Relaxed surfaces of CaBe2As2 (P-3m1)

Miller indices refer to the conventional cell with roughly a = 3.8 Å, c = 6.9 Å. A slab's termination, or an adsorbate's site, needn't be the most stable one. Unless it was free, the lattice is the bulk crystal's, which may come from another functional.

A (01-11) slab (10 As, 10 Be and 5 Ca atoms), relaxed in r2SCAN+rVV10:
25
Lattice="3.8632 0 0 -1.9316 7.5483 0 0 0 28.7579" pbc="T T F"
Be 1.932 4.234 8.06
As 0 5.327 8.177
Ca 1.932 7.491 8.36
As 1.932 2.125 8.483
Be 0 3.174 9.29
Be 0 5.745 10.514
As 1.932 6.828 11.208
Ca 1.932 1.479 11.373
As 0 3.674 11.554
Be 1.932 4.75 12.259
Be 1.932 7.241 13.504
As 1.932 0.766 14.213
Ca 0 2.966 14.379
As 1.932 5.165 14.545
Be 0 6.239 15.254
Be 1.932 1.182 16.499
As 0 2.257 17.204
Ca 1.932 4.452 17.385
As 0 6.652 17.55
Be 0 0.186 18.244
Be 0 2.757 19.468
As 1.932 3.806 20.275
Ca 0 5.989 20.398
As 0 0.604 20.581
Be 1.932 1.697 20.698

A (0001) slab (4 As, 4 Be and 2 Ca atoms), relaxed in r2SCAN+rVV10:
10
Lattice="3.8632 0 0 -1.9316 3.3456 0 0 0 26.8783" pbc="T T F"
Be 0 2.23 7.795
As 1.932 1.115 8.006
Ca 0 0 10.056
As 0 2.23 11.954
Be 1.932 1.115 12.598
Be 0 2.23 14.28
As 1.932 1.115 14.925
Ca 0 0 16.823
As 0 2.23 18.872
Be 1.932 1.115 19.084
